Relaxed structures from a DFT study of these cases:
- MoCl5 adsorbed on a full inhibitor layer of acetic acid (bound by AcOH + OH* → C2H3O2* + H2O; 5.6 per nm²) on Cu2O(100) with 5.6 bridging OH per nm² (a model of copper's native oxide)
- the reaction [C2H3O2]* + MoCl5 → Cl* + [C2H3O2]MoCl4* at a full inhibitor layer of acetic acid (bound by AcOH + OH* → C2H3O2* + H2O; 5.6 per nm²) on Cu2O(100) with 5.6 bridging OH per nm² (a model of copper's native oxide)
- MoCl5 adsorbed on a full inhibitor layer of acetic acid (bound by AcOH + OH* → C2H3O2* + H2O; 5.6 per nm²), less one molecule per cell, on Cu2O(100) with 5.6 bridging OH per nm² (a model of copper's native oxide)
- the reaction [C2H3O2]* + MoCl5 → Cl* + [C2H3O2]MoCl4* at a full inhibitor layer of acetic acid (bound by AcOH + OH* → C2H3O2* + H2O; 5.6 per nm²), less one molecule per cell, on Cu2O(100) with 5.6 bridging OH per nm² (a model of copper's native oxide)
- the reaction O-H* + MoCl5 → O-MoCl4* + HCl at a full inhibitor layer of acetic acid (bound by AcOH + OH* → C2H3O2* + H2O; 5.6 per nm²), less one molecule per cell, on Cu2O(100) with 5.6 bridging OH per nm² (a model of copper's native oxide)

They can include metastable forms and reference structures, such as a clean host or a free molecule. Learned potentials proposed many of the starting structures, and made any amorphous part.

A slab (C16Cl5Cu64H32MoO48, net moment 1.7 μB), relaxed in r2SCAN+rVV10 with the first 56 atoms held:
166
Lattice="11.9648 0 0 0 11.9648 0 0 0 30" pbc="T T F"
H 2.984 0.804 6.008
H 8.967 0.816 6.012
H 5.975 3.802 6.002
H 11.955 3.81 6.005
H 2.991 6.791 6.003
H 8.97 6.787 6
H 5.982 9.79 6.003
H 11.963 9.783 6.015
O 5.976 2.989 6.521
O 11.957 2.994 6.521
O 2.989 5.976 6.522
O 8.971 5.975 6.521
O 5.98 8.975 6.521
O 11.962 8.967 6.53
O 2.984 11.954 6.526
O 8.966 11.963 6.525
Cu 1.565 0.014 7.71
Cu 4.402 0.014 7.711
Cu 7.549 0.019 7.712
Cu 10.384 0.017 7.71
Cu 1.411 3.013 7.706
Cu 4.558 3.011 7.706
Cu 7.394 3.013 7.707
Cu 10.54 3.014 7.707
Cu 1.57 6.001 7.707
Cu 4.406 5.999 7.709
Cu 7.552 5.999 7.706
Cu 10.388 6.001 7.708
Cu 1.416 8.988 7.714
Cu 4.563 8.997 7.707
Cu 7.397 8.995 7.708
Cu 10.542 8.988 7.713
O 5.975 0.001 8.656
O 2.984 2.989 8.651
O 8.967 2.991 8.653
O 5.98 5.982 8.652
O 11.962 5.983 8.652
O 2.992 8.972 8.655
O 8.968 8.971 8.656
O 11.957 11.963 8.655
Cu 2.983 1.487 9.713
Cu 5.978 1.505 9.71
Cu 8.969 1.488 9.714
Cu 11.959 1.503 9.708
Cu 2.985 4.491 9.708
Cu 5.98 4.481 9.716
Cu 8.97 4.493 9.71
Cu 11.96 4.482 9.714
Cu 2.989 7.469 9.715
Cu 5.978 7.486 9.708
Cu 8.969 7.469 9.718
Cu 11.961 7.485 9.71
Cu 2.986 10.476 9.71
Cu 5.977 10.463 9.717
Cu 8.969 10.476 9.71
Cu 11.958 10.46 9.715
O 2.961 0.001 10.784
O 9.007 0.005 10.78
O 0.014 2.992 10.798
O 6.009 2.991 10.802
O 3.026 5.97 10.781
O 8.95 5.969 10.787
O 5.891 8.969 10.794
O 11.942 8.972 10.792
Cu 1.528 5.99 11.838
Cu 10.455 5.973 11.842
Cu 7.435 8.95 11.768
Cu 10.413 8.979 11.813
Cu 7.515 11.883 11.841
Cu 1.514 2.909 11.87
Cu 4.525 2.886 11.896
Cu 7.504 2.921 11.887
Cu 10.492 2.951 11.885
Cu 4.485 5.954 11.895
Cu 7.458 5.996 11.862
Cu 1.47 8.984 11.855
Cu 4.417 8.956 11.893
Cu 4.436 11.911 11.878
Cu 1.482 11.961 11.874
Cu 10.449 11.952 11.915
O 8.897 8.975 12.832
O 3.01 2.715 12.921
O 0.015 6.026 12.865
O 2.929 9.047 12.938
O 5.991 11.866 12.853
O 9.004 2.803 12.959
O 5.983 5.989 12.952
O 11.963 11.939 12.953
Cu 8.963 7.341 13.643
Cu 9.022 10.793 13.579
Cu 2.947 10.88 13.628
Cu 6.19 1.503 13.75
Cu 6.049 4.36 13.81
Cu 11.902 4.443 13.777
Cu 2.791 7.43 13.778
Cu 2.872 4.283 13.923
Cu 8.966 4.372 13.919
Cu 11.717 7.49 13.931
Cu 11.869 1.462 13.996
Cu 5.47 7.394 14.043
Cu 11.563 10.455 13.958
Cu 8.987 1.356 14.147
Cu 2.766 1.391 14.204
Cu 5.395 10.888 14.284
O 2.613 5.89 14.851
O 8.874 5.949 14.905
O 6.156 2.907 14.996
O 11.819 3.009 14.968
O 11.318 8.93 15.006
O 1.825 10.665 15.244
O 7.923 10.681 15.196
O 4.083 3.385 15.688
O 5.166 8.098 15.704
C 5.115 2.749 15.839
H 8.545 8.306 15.751
O 8.818 0.647 15.859
O 2.527 0.71 15.908
O 4.829 10.306 15.924
C 2.378 6.294 16.103
C 2.062 11.512 16.147
C 8.234 11.512 16.103
C 11.566 3.42 16.23
C 8.585 6.187 16.169
O 2.256 7.492 16.306
C 11.151 9.174 16.315
O 11.392 4.604 16.424
C 4.9 9.127 16.384
H 5.283 0.747 16.53
C 8.227 7.587 16.508
H 7.136 7.62 16.57
O 10.881 10.303 16.673
H 2.192 4.26 16.801
H 11.107 7.058 16.785
C 5.336 1.764 16.933
H 10.876 1.557 16.995
O 8.574 5.258 16.975
C 2.299 5.269 17.183
C 11.346 8.019 17.24
H 0.623 1.905 17.273
C 11.587 2.345 17.259
H 6.327 1.918 17.361
H 8.605 7.853 17.49
H 0.445 7.986 17.488
C 7.936 11.177 17.528
H 7.199 10.381 17.594
C 1.783 11.165 17.574
H 4.561 1.877 17.686
H 1.912 10.094 17.723
H 3.231 5.317 17.752
H 1.475 5.523 17.848
C 4.676 8.928 17.85
H 0.739 11.403 17.792
Cl 5.916 4.969 17.995
H 3.765 8.34 17.974
H 8.871 10.833 17.978
H 7.615 0.095 18.077
H 11.335 2.759 18.232
H 10.776 8.17 18.154
H 2.425 11.736 18.241
H 5.495 8.34 18.272
H 4.584 9.878 18.368
Cl 8.364 2.703 18.565
Mo 7.965 4.947 19.107
Cl 10.194 5.294 19.449
Cl 7.589 7.218 19.693
Cl 7.206 4.341 21.135

A slab (C16Cl5Cu64H32MoO48, net moment 1 μB), relaxed in r2SCAN+rVV10 with the first 56 atoms held:
166
Lattice="11.9648 0 0 0 11.9648 0 0 0 30" pbc="T T F"
H 2.984 0.804 6.008
H 8.967 0.816 6.012
H 5.975 3.802 6.002
H 11.955 3.81 6.005
H 2.991 6.791 6.003
H 8.97 6.787 6
H 5.982 9.79 6.003
H 11.963 9.783 6.015
O 5.976 2.989 6.521
O 11.957 2.994 6.521
O 2.989 5.976 6.522
O 8.971 5.975 6.521
O 5.98 8.975 6.521
O 11.962 8.967 6.53
O 2.984 11.954 6.526
O 8.966 11.963 6.525
Cu 1.565 0.014 7.71
Cu 4.402 0.014 7.711
Cu 7.549 0.019 7.712
Cu 10.384 0.017 7.71
Cu 1.411 3.013 7.706
Cu 4.558 3.011 7.706
Cu 7.394 3.013 7.707
Cu 10.54 3.014 7.707
Cu 1.57 6.001 7.707
Cu 4.406 5.999 7.709
Cu 7.552 5.999 7.706
Cu 10.388 6.001 7.708
Cu 1.416 8.988 7.714
Cu 4.563 8.997 7.707
Cu 7.397 8.995 7.708
Cu 10.542 8.988 7.713
O 5.975 0.001 8.656
O 2.984 2.989 8.651
O 8.967 2.991 8.653
O 5.98 5.982 8.652
O 11.962 5.983 8.652
O 2.992 8.972 8.655
O 8.968 8.971 8.656
O 11.957 11.963 8.655
Cu 2.983 1.487 9.713
Cu 5.978 1.505 9.71
Cu 8.969 1.488 9.714
Cu 11.959 1.503 9.708
Cu 2.985 4.491 9.708
Cu 5.98 4.481 9.716
Cu 8.97 4.493 9.71
Cu 11.96 4.482 9.714
Cu 2.989 7.469 9.715
Cu 5.978 7.486 9.708
Cu 8.969 7.469 9.718
Cu 11.961 7.485 9.71
Cu 2.986 10.476 9.71
Cu 5.977 10.463 9.717
Cu 8.969 10.476 9.71
Cu 11.958 10.46 9.715
O 2.959 0.001 10.799
O 9.06 -0.001 10.771
O 5.979 2.988 10.79
O 11.939 2.994 10.798
O 3.04 5.977 10.783
O 8.951 5.972 10.797
O 5.983 8.967 10.786
O 11.901 8.97 10.795
Cu 1.542 6.012 11.84
Cu 10.462 5.998 11.849
Cu 1.44 9.101 11.834
Cu 4.523 11.908 11.754
Cu 7.595 11.853 11.85
Cu 1.497 0.024 11.917
Cu 4.488 2.847 11.87
Cu 1.482 2.941 11.857
Cu 7.47 2.887 11.862
Cu 10.438 2.94 11.869
Cu 4.518 5.942 11.879
Cu 7.46 5.909 11.879
Cu 7.406 8.875 11.932
Cu 10.4 8.906 11.86
Cu 4.529 9.085 11.901
Cu 10.482 11.948 11.919
O 2.959 9.306 12.826
O 6.03 11.719 12.778
O 2.979 2.782 12.907
O 8.949 2.755 12.941
O 0.03 6.041 12.872
O 8.922 8.851 12.929
O 0.004 0.005 12.984
O 5.988 5.909 12.962
Cu 3.058 7.614 13.585
Cu 5.84 7.747 13.649
Cu 9.106 10.72 13.567
Cu 6.187 1.335 13.705
Cu 5.949 4.273 13.784
Cu 11.676 4.49 13.784
Cu 8.849 7.266 13.821
Cu 8.783 4.299 13.933
Cu 3.115 4.361 13.899
Cu 11.715 10.428 13.924
Cu 11.63 1.491 14.01
Cu 11.811 7.486 13.972
Cu 5.878 10.34 14.027
Cu 8.895 1.264 14.1
Cu 2.349 1.539 14.112
Cu 2.947 10.433 14.275
O 3 6.056 14.688
O 6.03 2.769 14.905
O 11.367 3.063 14.944
O 8.723 5.818 15.011
O 11.633 8.957 15.061
O 8.738 10.405 15.435
O 5.572 7.683 15.563
O 3.977 3.135 15.717
O 8.697 0.633 15.846
O 1.725 0.963 15.751
C 5.032 2.519 15.768
O 5.666 9.9 15.811
C 2.715 6.563 15.888
O 2.546 7.775 15.967
O 2.89 11.032 16.001
H 9.138 8.024 16.118
C 11.392 3.472 16.226
C 8.658 11.384 16.222
H 5.095 0.46 16.315
C 8.563 5.957 16.314
C 5.471 8.729 16.261
O 11.539 4.66 16.447
C 11.677 9.298 16.359
C 2.232 0.042 16.461
O 11.615 10.474 16.662
C 5.32 1.439 16.756
C 8.679 7.344 16.835
H 11.514 1.447 16.918
H 3.094 4.7 16.891
H 11.572 7.211 16.941
H 6.373 1.458 17.031
O 8.315 4.973 17.012
C 2.58 5.642 17.047
H 7.672 7.699 17.056
C 11.157 2.421 17.247
H 1.513 5.44 17.185
C 11.829 8.188 17.347
H 10.073 2.357 17.398
H 4.695 1.575 17.636
H 0.918 8.168 17.634
C 5.077 8.615 17.699
C 8.499 11.121 17.687
H 9.219 7.334 17.778
H 4.023 8.9 17.755
C 2.045 0.121 17.943
H 2.953 6.141 17.94
H 8.529 10.054 17.893
H 7.554 11.542 18.032
H 5.2 7.598 18.063
H 11.603 2.718 18.194
Cl 5.699 4.683 18.165
H 11.237 8.408 18.234
H 9.293 11.633 18.231
H 1.061 11.67 18.173
H 2.067 1.159 18.271
H 5.652 9.31 18.31
H 2.802 11.498 18.455
Cl 8.023 2.411 18.796
Mo 7.747 4.697 19.234
Cl 9.999 5.009 19.434
Cl 7.4 6.965 19.778
Cl 7.134 4.178 21.335

A slab (C16Cl5Cu64H32MoO48, net moment 1 μB), relaxed in r2SCAN+rVV10 with the first 56 atoms held:
166
Lattice="11.9648 0 0 0 11.9648 0 0 0 30" pbc="T T F"
H 2.984 0.804 6.008
H 8.967 0.816 6.012
H 5.975 3.802 6.002
H 11.955 3.81 6.005
H 2.991 6.791 6.003
H 8.97 6.787 6
H 5.982 9.79 6.003
H 11.963 9.783 6.015
O 5.976 2.989 6.521
O 11.957 2.994 6.521
O 2.989 5.976 6.522
O 8.971 5.975 6.521
O 5.98 8.975 6.521
O 11.962 8.967 6.53
O 2.984 11.954 6.526
O 8.966 11.963 6.525
Cu 1.565 0.014 7.71
Cu 4.402 0.014 7.711
Cu 7.549 0.019 7.712
Cu 10.384 0.017 7.71
Cu 1.411 3.013 7.706
Cu 4.558 3.011 7.706
Cu 7.394 3.013 7.707
Cu 10.54 3.014 7.707
Cu 1.57 6.001 7.707
Cu 4.406 5.999 7.709
Cu 7.552 5.999 7.706
Cu 10.388 6.001 7.708
Cu 1.416 8.988 7.714
Cu 4.563 8.997 7.707
Cu 7.397 8.995 7.708
Cu 10.542 8.988 7.713
O 5.975 0.001 8.656
O 2.984 2.989 8.651
O 8.967 2.991 8.653
O 5.98 5.982 8.652
O 11.962 5.983 8.652
O 2.992 8.972 8.655
O 8.968 8.971 8.656
O 11.957 11.963 8.655
Cu 2.983 1.487 9.713
Cu 5.978 1.505 9.71
Cu 8.969 1.488 9.714
Cu 11.959 1.503 9.708
Cu 2.985 4.491 9.708
Cu 5.98 4.481 9.716
Cu 8.97 4.493 9.71
Cu 11.96 4.482 9.714
Cu 2.989 7.469 9.715
Cu 5.978 7.486 9.708
Cu 8.969 7.469 9.718
Cu 11.961 7.485 9.71
Cu 2.986 10.476 9.71
Cu 5.977 10.463 9.717
Cu 8.969 10.476 9.71
Cu 11.958 10.46 9.715
O 2.964 -0.001 10.798
O 8.886 -0.001 10.792
O 6.084 2.991 10.781
O 11.948 2.993 10.79
O 2.917 5.974 10.781
O 8.98 5.975 10.796
O 0.069 8.969 10.786
O 5.966 8.97 10.793
Cu 10.378 0.065 11.834
Cu 1.504 2.92 11.83
Cu 4.573 2.94 11.811
Cu 4.421 6.065 11.822
Cu 7.465 6.069 11.833
Cu 7.5 8.972 11.796
Cu 10.541 9.039 11.838
Cu 1.46 0.023 11.851
Cu 7.56 3.011 11.876
Cu 10.504 3.011 11.934
Cu 1.432 6.002 11.859
Cu 10.427 6 11.922
Cu 1.538 9.04 11.889
Cu 4.51 9.019 11.908
Cu 7.449 11.828 11.925
Cu 4.399 11.922 11.947
O 3.054 2.802 12.816
O 5.931 6.201 12.832
O 9.013 9.025 12.831
O 11.885 0.107 12.851
O 9.009 3.013 12.999
O 11.93 6.008 12.968
O 3.022 9.167 12.956
O 5.934 11.792 12.951
Cu 2.958 4.398 13.732
Cu 6.055 4.557 13.661
Cu 6.127 1.433 13.813
Cu 0.137 1.627 13.843
Cu 0.224 4.364 13.773
Cu 8.806 7.447 13.764
Cu 3.001 7.533 13.794
Cu 11.89 10.509 13.8
Cu 0.123 7.558 13.929
Cu 2.679 10.768 13.907
Cu 5.97 7.643 14.001
Cu 8.424 10.275 14.042
Cu 3.297 1.503 14.119
Cu 9.068 1.566 14.138
Cu 8.804 4.523 14.059
Cu 5.316 10.749 14.326
O 6.244 3.022 14.75
O 2.862 5.935 14.765
O 0.065 9.075 14.975
O 0.415 2.995 15.068
O 8.608 6.1 15.062
O 2.04 11.261 15.611
O 6.143 8.258 15.724
O 7.944 10.939 15.684
O 9.28 0.769 15.774
O 3.38 1.049 15.923
O 10.51 3.911 15.879
H 9.711 8.172 15.865
C 11.425 3.123 16.024
C 5.742 3.317 15.97
O 4.822 10.051 15.954
O 5.233 4.407 16.131
C 2.945 6.102 16.1
C 11.847 9.397 16.274
C 8.647 11.788 16.32
C 2.642 0.116 16.36
H 2.599 3.993 16.432
C 8.682 6.367 16.352
C 5.455 9.058 16.424
O 3.282 7.177 16.542
H 5.885 1.277 16.613
O 11.291 10.433 16.565
C 9.143 7.742 16.692
H 11.696 1.223 16.923
C 2.489 4.951 16.939
H 8.262 8.367 16.856
C 5.952 2.286 17.02
H 0.204 7.397 16.968
C 11.668 2.274 17.223
H 1.427 5.107 17.163
O 8.354 5.515 17.179
C 0.451 8.423 17.248
H 1.541 8.504 17.221
H 6.958 2.445 17.426
H 0.679 2.529 17.642
H 9.726 7.737 17.608
H 5.236 2.422 17.826
C 8.689 11.661 17.808
C 2.491 11.917 17.839
H 3.04 4.952 17.876
C 5.438 8.851 17.902
H 10.883 2.435 17.957
H 8.805 10.614 18.085
H 1.497 11.543 18.076
H 7.74 0.053 18.217
H 9.49 0.295 18.227
H 5.719 7.833 18.158
H 0.084 8.631 18.25
H 3.221 11.167 18.154
H 4.45 9.078 18.296
H 2.699 0.881 18.365
H 6.157 9.539 18.356
Cl 10.746 5.55 18.926
Cl 8.68 2.995 19.094
Cl 6.23 5.19 19.146
Mo 8.491 5.321 19.423
Cl 8.303 7.635 19.809
Cl 8.68 4.995 21.642

A slab (C16Cu64H32O48), relaxed in r2SCAN+rVV10 with the first 56 atoms held:
160
Lattice="11.9648 0 0 0 11.9648 0 0 0 25" pbc="T T F"
H 2.984 0.804 6.008
H 8.967 0.816 6.012
H 5.975 3.802 6.002
H 11.955 3.81 6.005
H 2.991 6.791 6.003
H 8.97 6.787 6
H 5.982 9.79 6.003
H 11.963 9.783 6.015
O 5.976 2.989 6.521
O 11.957 2.994 6.521
O 2.989 5.976 6.522
O 8.971 5.975 6.521
O 5.98 8.975 6.521
O 11.962 8.967 6.53
O 2.984 11.954 6.526
O 8.966 11.963 6.525
Cu 1.565 0.014 7.71
Cu 4.402 0.014 7.711
Cu 7.549 0.019 7.712
Cu 10.384 0.017 7.71
Cu 1.411 3.013 7.706
Cu 4.558 3.011 7.706
Cu 7.394 3.013 7.707
Cu 10.54 3.014 7.707
Cu 1.57 6.001 7.707
Cu 4.406 5.999 7.708
Cu 7.552 5.999 7.706
Cu 10.388 6.001 7.708
Cu 1.416 8.988 7.714
Cu 4.563 8.997 7.707
Cu 7.397 8.995 7.708
Cu 10.542 8.988 7.713
O 5.975 0.001 8.656
O 2.984 2.989 8.651
O 8.967 2.991 8.653
O 5.98 5.982 8.652
O 11.962 5.983 8.652
O 2.992 8.972 8.655
O 8.968 8.971 8.656
O 11.957 11.963 8.655
Cu 2.983 1.487 9.713
Cu 5.978 1.505 9.71
Cu 8.969 1.488 9.714
Cu 11.959 1.503 9.708
Cu 2.985 4.491 9.708
Cu 5.98 4.481 9.716
Cu 8.97 4.493 9.71
Cu 11.96 4.482 9.714
Cu 2.989 7.469 9.715
Cu 5.978 7.486 9.708
Cu 8.969 7.469 9.718
Cu 11.961 7.485 9.71
Cu 2.986 10.476 9.71
Cu 5.977 10.463 9.717
Cu 8.969 10.476 9.71
Cu 11.958 10.46 9.715
O 2.948 0.002 10.781
O 9.03 0.004 10.777
O 0.04 2.993 10.802
O 5.96 2.988 10.791
O 2.981 5.97 10.786
O 8.966 5.971 10.79
O 5.934 8.968 10.798
O 11.942 8.973 10.798
Cu 7.473 2.939 11.836
Cu 7.458 8.904 11.812
Cu 10.421 8.946 11.833
Cu 4.434 11.828 11.846
Cu 7.556 11.821 11.85
Cu 10.444 0.042 11.941
Cu 1.486 0.052 11.882
Cu 1.518 2.918 11.903
Cu 4.484 2.899 11.89
Cu 10.495 2.968 11.853
Cu 1.504 5.946 11.874
Cu 10.456 5.947 11.872
Cu 4.456 5.991 11.879
Cu 7.468 5.992 11.866
Cu 4.449 8.936 11.887
Cu 1.472 8.964 11.864
O 5.997 11.641 12.792
O 8.978 2.837 12.878
O 0.004 5.97 12.928
O 5.962 6.058 12.915
O 8.925 8.919 12.884
O 2.95 9.018 12.925
O 0.008 0.12 12.962
O 3.006 2.735 12.972
Cu 9.056 10.745 13.592
Cu 2.9 10.856 13.605
Cu 6.123 1.284 13.668
Cu 5.997 4.405 13.75
Cu 8.937 4.467 13.755
Cu 8.961 7.339 13.792
Cu 2.951 7.429 13.814
Cu 2.934 4.324 13.916
Cu 11.768 4.469 13.949
Cu 11.747 7.522 13.874
Cu 11.617 10.554 13.902
Cu 8.945 1.308 13.978
Cu 11.882 1.602 14.019
Cu 5.806 7.493 14.075
Cu 2.828 1.392 14.236
Cu 5.392 10.718 14.251
O 6.027 2.789 14.733
O 2.732 5.912 14.884
O 11.443 9.013 14.931
O 8.959 5.902 14.979
O 11.716 3.052 15.144
O 8.182 10.627 15.34
O 1.95 10.675 15.314
O 8.831 0.756 15.775
C 5.277 2.816 15.841
O 5.859 8.153 15.789
O 4.933 10.192 15.948
O 2.716 0.707 15.958
O 4.401 3.647 15.977
O 7.163 5.014 15.963
C 8.069 5.823 15.983
C 8.408 11.579 16.134
C 2.59 6.155 16.187
C 11.32 9.178 16.25
C 2.254 11.51 16.205
C 11.285 3.163 16.414
C 5.341 9.097 16.441
H 5.468 0.787 16.473
H 2.018 4.091 16.494
H 11.252 7.047 16.578
O 2.798 7.273 16.627
O 11.041 10.267 16.713
H 11.108 1.051 16.756
O 10.818 4.202 16.823
H 8.546 7.756 16.778
C 5.64 1.792 16.869
C 2.09 5.029 17.038
H 6.704 1.888 17.092
C 8.34 6.743 17.129
C 11.599 7.959 17.069
C 11.524 1.936 17.24
H 0.722 7.886 17.177
H 0.64 1.789 17.323
H 1.107 5.312 17.42
H 9.225 6.368 17.648
C 2.053 11.128 17.639
C 8.149 11.355 17.596
H 7.092 11.125 17.738
H 5.036 1.931 17.76
H 7.487 6.741 17.801
H 2.356 10.09 17.774
H 2.764 4.899 17.883
C 5.21 8.912 17.923
H 8.734 10.494 17.919
H 0.986 11.187 17.864
H 4.52 8.085 18.098
H 11.15 8.059 18.054
H 8.42 0.264 18.183
H 11.088 2.063 18.227
H 6.181 8.639 18.338
H 2.608 11.789 18.301
H 4.839 9.815 18.402

A slab (C16Cu64H32O48), relaxed in r2SCAN+rVV10 with the first 56 atoms held:
160
Lattice="11.9648 0 0 0 11.9648 0 0 0 25" pbc="T T F"
H 2.984 0.804 6.008
H 8.967 0.816 6.012
H 5.975 3.802 6.002
H 11.955 3.81 6.005
H 2.991 6.791 6.003
H 8.97 6.787 6
H 5.982 9.79 6.003
H 11.963 9.783 6.015
O 5.976 2.989 6.521
O 11.957 2.994 6.521
O 2.989 5.976 6.522
O 8.971 5.975 6.521
O 5.98 8.975 6.521
O 11.962 8.967 6.53
O 2.984 11.954 6.526
O 8.966 11.963 6.525
Cu 1.565 0.014 7.71
Cu 4.402 0.014 7.711
Cu 7.549 0.019 7.712
Cu 10.384 0.017 7.71
Cu 1.411 3.013 7.706
Cu 4.558 3.011 7.706
Cu 7.394 3.013 7.707
Cu 10.54 3.014 7.707
Cu 1.57 6.001 7.707
Cu 4.406 5.999 7.708
Cu 7.552 5.999 7.706
Cu 10.388 6.001 7.708
Cu 1.416 8.988 7.714
Cu 4.563 8.997 7.707
Cu 7.397 8.995 7.708
Cu 10.542 8.988 7.713
O 5.975 0.001 8.656
O 2.984 2.989 8.651
O 8.967 2.991 8.653
O 5.98 5.982 8.652
O 11.962 5.983 8.652
O 2.992 8.972 8.655
O 8.968 8.971 8.656
O 11.957 11.963 8.655
Cu 2.983 1.487 9.713
Cu 5.978 1.505 9.71
Cu 8.969 1.488 9.714
Cu 11.959 1.503 9.708
Cu 2.985 4.491 9.708
Cu 5.98 4.481 9.716
Cu 8.97 4.493 9.71
Cu 11.96 4.482 9.714
Cu 2.989 7.469 9.715
Cu 5.978 7.486 9.708
Cu 8.969 7.469 9.718
Cu 11.961 7.485 9.71
Cu 2.986 10.476 9.71
Cu 5.977 10.463 9.717
Cu 8.969 10.476 9.71
Cu 11.958 10.46 9.715
O 2.984 -0.001 10.809
O 0.059 2.996 10.787
O 5.912 3 10.784
O 3.009 5.973 10.782
O 8.988 5.974 10.788
O 5.979 8.967 10.782
O 11.934 8.97 10.797
O 8.95 11.956 10.805
Cu 4.525 0.012 11.812
Cu 7.439 2.92 11.795
Cu 10.504 2.916 11.809
Cu 1.52 6.046 11.84
Cu 4.491 6.122 11.846
Cu 7.489 6.058 11.839
Cu 4.482 9.079 11.838
Cu 1.502 0.003 11.901
Cu 10.448 0.023 11.86
Cu 1.504 2.921 11.914
Cu 4.457 2.89 11.901
Cu 10.477 5.997 11.858
Cu 7.426 8.992 11.914
Cu 10.454 9.031 11.883
Cu 1.464 9.083 11.857
Cu 7.468 11.947 11.896
O 8.968 2.743 12.787
O 11.94 0.064 12.926
O 0.027 6.102 12.891
O 5.996 6.29 12.877
O 8.956 8.949 12.938
O 2.98 9.224 12.877
O 5.965 11.928 12.935
O 2.984 2.79 12.995
Cu 5.934 10.095 13.618
Cu 8.978 4.354 13.675
Cu 5.95 4.639 13.681
Cu 2.981 7.587 13.722
Cu 6.047 1.544 13.817
Cu 2.974 4.439 13.806
Cu 11.867 4.509 13.785
Cu 8.915 7.371 13.891
Cu 11.809 7.585 13.938
Cu 11.767 10.497 13.91
Cu 8.943 1.383 14.047
Cu 11.838 1.553 13.977
Cu 5.975 7.618 14.176
Cu 8.387 10.043 14.284
Cu 2.505 10.359 14.251
Cu 2.656 1.678 14.414
O 5.982 3.124 14.776
O 2.938 6.026 14.767
O 8.877 5.798 14.866
O 11.727 3.092 14.992
O 11.575 9.039 15.045
O 4.958 10.238 15.32
O 9.029 0.732 15.763
O 5.823 8.263 15.907
O 7.973 10.721 15.931
O 1.995 10.876 15.936
O 2.436 1.107 16.14
C 5.777 3.39 16.071
C 8.594 5.396 16.117
C 2.776 6.281 16.072
C 5.25 9.363 16.18
C 11.552 3.485 16.258
O 8.578 4.21 16.376
O 5.545 4.526 16.431
C 11.354 9.216 16.355
C 8.502 11.76 16.423
H 2.608 4.157 16.461
O 11.562 4.67 16.528
O 2.731 7.436 16.452
H 5.407 1.33 16.567
C 2.111 11.935 16.602
H 11.207 7.089 16.698
H 11.191 1.431 16.828
H 8.584 7.461 16.771
O 11.05 10.31 16.785
C 5.905 2.211 16.981
C 2.648 5.108 16.992
H 6.973 1.996 17.062
C 8.262 6.474 17.096
H 7.173 6.488 17.194
C 11.555 7.996 17.193
C 11.394 2.402 17.275
H 0.669 7.878 17.34
H 1.74 5.236 17.58
C 4.886 9.602 17.612
H 3.514 5.105 17.653
H 3.925 9.111 17.783
H 4.789 10.668 17.809
H 0.355 2.354 17.852
H 10.585 2.684 17.948
C 8.519 11.861 17.919
H 5.508 2.452 17.964
H 8.693 6.221 18.064
C 1.805 11.839 18.068
H 8.693 0.919 18.242
H 11.068 8.121 18.157
H 0.729 11.685 18.175
H 5.623 9.148 18.272
H 9.337 11.229 18.269
H 7.587 11.474 18.331
H 2.295 10.961 18.487
H 2.11 0.774 18.597
